Relaxed structures: Sn4AsTe7

In Sn4AsTe7, one Te atom in 21 (site 4 of 4) was replaced by P, S or Br. All runs used one cell of 36 atoms, in which the atoms and the lattice relaxed.

Sn4AsTe7 (P-3m1), relaxed in r2SCAN+rVV10:
{"group": "P-3m1", "cell": {"a": 4.217, "c": 24.193}, "sites": [["As", "1a", 0, 0, 0], ["Sn", "2d", "1/3", "2/3", 0.5812], ["Sn", "2d", "1/3", "2/3", 0.8435], ["Te", "1b", 0, 0, 0.5], ["Te", "2c", 0, 0, 0.2247], ["Te", "2d", "1/3", "2/3", 0.0677], ["Te", "2d", "1/3", "2/3", 0.3499]]}

Sn4AsTe7 (P-3m1), relaxed in rVV10:
{"group": "P-3m1", "cell": {"a": 4.329, "c": 24.175}, "sites": [["As", "1a", 0, 0, 0], ["Sn", "2d", "1/3", "2/3", 0.1617], ["Sn", "2d", "1/3", "2/3", 0.4162], ["Te", "1b", 0, 0, 0.5], ["Te", "2c", 0, 0, 0.2313], ["Te", "2d", "1/3", "2/3", 0.6543], ["Te", "2d", "1/3", "2/3", 0.9316]]}

P substituting for Te (site 4 of 4) in Sn4AsTe7 (P-3m1), 1 in 21, relaxed in r2SCAN+rVV10:
{"group": "P31m", "cell": {"a": 7.276, "c": 23.993}, "sites": [["As", "3c", 0, 0.7116, 0.994], ["P", "1a", 0, 0, 0.9399], ["Sn", "1a", 0, 0, 0.1492], ["Sn", "1a", 0, 0, 0.4178], ["Sn", "2b", "1/3", "2/3", 0.1553], ["Sn", "2b", "1/3", "2/3", 0.4182], ["Sn", "3c", 0, 0.3333, 0.8471], ["Sn", "3c", 0, 0.3338, 0.5827], ["Te", "1a", 0, 0, 0.6522], ["Te", "2b", "1/3", "2/3", 0.6527], ["Te", "2b", "1/3", "2/3", 0.9324], ["Te", "3c", 0, 0.334, 0.0678], ["Te", "3c", 0, 0.3346, 0.3483], ["Te", "3c", 0, 0.664, 0.7782], ["Te", "3c", 0, 0.6668, 0.5003], ["Te", "3c", 0, 0.672, 0.223]]}

P substituting for Te (site 4 of 4) in Sn4AsTe7 (P-3m1), 1 in 21, relaxed in rVV10:
{"group": "P31m", "cell": {"a": 7.482, "c": 23.939}, "sites": [["As", "3c", 0, 0.7144, 0.9942], ["P", "1a", 0, 0, 0.9398], ["Sn", "1a", 0, 0, 0.154], ["Sn", "1a", 0, 0, 0.4151], ["Sn", "2b", "1/3", "2/3", 0.1608], ["Sn", "2b", "1/3", "2/3", 0.4157], ["Sn", "3c", 0, 0.334, 0.5854], ["Sn", "3c", 0, 0.3359, 0.8419], ["Te", "1a", 0, 0, 0.656], ["Te", "2b", "1/3", "2/3", 0.6572], ["Te", "2b", "1/3", "2/3", 0.9309], ["Te", "3c", 0, 0.3326, 0.0684], ["Te", "3c", 0, 0.3345, 0.344], ["Te", "3c", 0, 0.6648, 0.7714], ["Te", "3c", 0, 0.6671, 0.5004], ["Te", "3c", 0, 0.6697, 0.2298]]}

S substituting for Te (site 4 of 4) in Sn4AsTe7 (P-3m1), 1 in 21, relaxed in r2SCAN+rVV10:
{"group": "P31m", "cell": {"a": 7.273, "c": 24.149}, "sites": [["As", "3c", 0, 0.6879, 0.9965], ["S", "1a", 0, 0, 0.9417], ["Sn", "1a", 0, 0, 0.1533], ["Sn", "1a", 0, 0, 0.419], ["Sn", "2b", "1/3", "2/3", 0.1552], ["Sn", "2b", "1/3", "2/3", 0.4193], ["Sn", "3c", 0, 0.3339, 0.5826], ["Sn", "3c", 0, 0.3345, 0.8456], ["Te", "1a", 0, 0, 0.6514], ["Te", "2b", "1/3", "2/3", 0.6522], ["Te", "2b", "1/3", "2/3", 0.9309], ["Te", "3c", 0, 0.3336, 0.3499], ["Te", "3c", 0, 0.3439, 0.0642], ["Te", "3c", 0, 0.6643, 0.7771], ["Te", "3c", 0, 0.6672, 0.5007], ["Te", "3c", 0, 0.6684, 0.2231]]}

S substituting for Te (site 4 of 4) in Sn4AsTe7 (P-3m1), 1 in 21, relaxed in rVV10:
{"group": "P31m", "cell": {"a": 7.46, "c": 24.173}, "sites": [["As", "3c", 0, 0.6896, 0.9961], ["S", "1a", 0, 0, 0.9409], ["Sn", "1a", 0, 0, 0.1581], ["Sn", "1a", 0, 0, 0.4165], ["Sn", "2b", "1/3", "2/3", 0.1605], ["Sn", "2b", "1/3", "2/3", 0.417], ["Sn", "3c", 0, 0.3336, 0.8409], ["Sn", "3c", 0, 0.334, 0.5852], ["Te", "1a", 0, 0, 0.6552], ["Te", "2b", "1/3", "2/3", 0.6566], ["Te", "2b", "1/3", "2/3", 0.9294], ["Te", "3c", 0, 0.3336, 0.346], ["Te", "3c", 0, 0.3429, 0.0644], ["Te", "3c", 0, 0.6633, 0.7709], ["Te", "3c", 0, 0.6675, 0.5011], ["Te", "3c", 0, 0.6689, 0.2295]]}

Br substituting for Te (site 4 of 4) in Sn4AsTe7 (P-3m1), 1 in 21, relaxed in r2SCAN+rVV10:
{"group": "P31m", "cell": {"a": 7.316, "c": 24.38}, "sites": [["As", "3c", 0, 0.6362, 0.0019], ["Br", "1a", 0, 0, 0.9273], ["Sn", "1a", 0, 0, 0.1634], ["Sn", "1a", 0, 0, 0.4197], ["Sn", "2b", "1/3", "2/3", 0.1574], ["Sn", "2b", "1/3", "2/3", 0.4197], ["Sn", "3c", 0, 0.3334, 0.5807], ["Sn", "3c", 0, 0.3338, 0.8406], ["Te", "1a", 0, 0, 0.6488], ["Te", "2b", "1/3", "2/3", 0.649], ["Te", "2b", "1/3", "2/3", 0.9331], ["Te", "3c", 0, 0.3328, 0.3514], ["Te", "3c", 0, 0.3348, 0.0661], ["Te", "3c", 0, 0.6633, 0.2265], ["Te", "3c", 0, 0.6671, 0.5002], ["Te", "3c", 0, 0.6676, 0.7734]]}

Br substituting for Te (site 4 of 4) in Sn4AsTe7 (P-3m1), 1 in 21, relaxed in rVV10:
{"group": "P31m", "cell": {"a": 7.502, "c": 24.396}, "sites": [["As", "3c", 0, 0.6373, 0.0015], ["Br", "1a", 0, 0, 0.9267], ["Sn", "1a", 0, 0, 0.1667], ["Sn", "1a", 0, 0, 0.4171], ["Sn", "2b", "1/3", "2/3", 0.1626], ["Sn", "2b", "1/3", "2/3", 0.4174], ["Sn", "3c", 0, 0.3322, 0.8364], ["Sn", "3c", 0, 0.3334, 0.5832], ["Te", "1a", 0, 0, 0.6528], ["Te", "2b", "1/3", "2/3", 0.6531], ["Te", "2b", "1/3", "2/3", 0.9322], ["Te", "3c", 0, 0.3331, 0.3475], ["Te", "3c", 0, 0.3346, 0.0662], ["Te", "3c", 0, 0.6662, 0.2322], ["Te", "3c", 0, 0.6664, 0.7679], ["Te", "3c", 0, 0.6672, 0.5005]]}
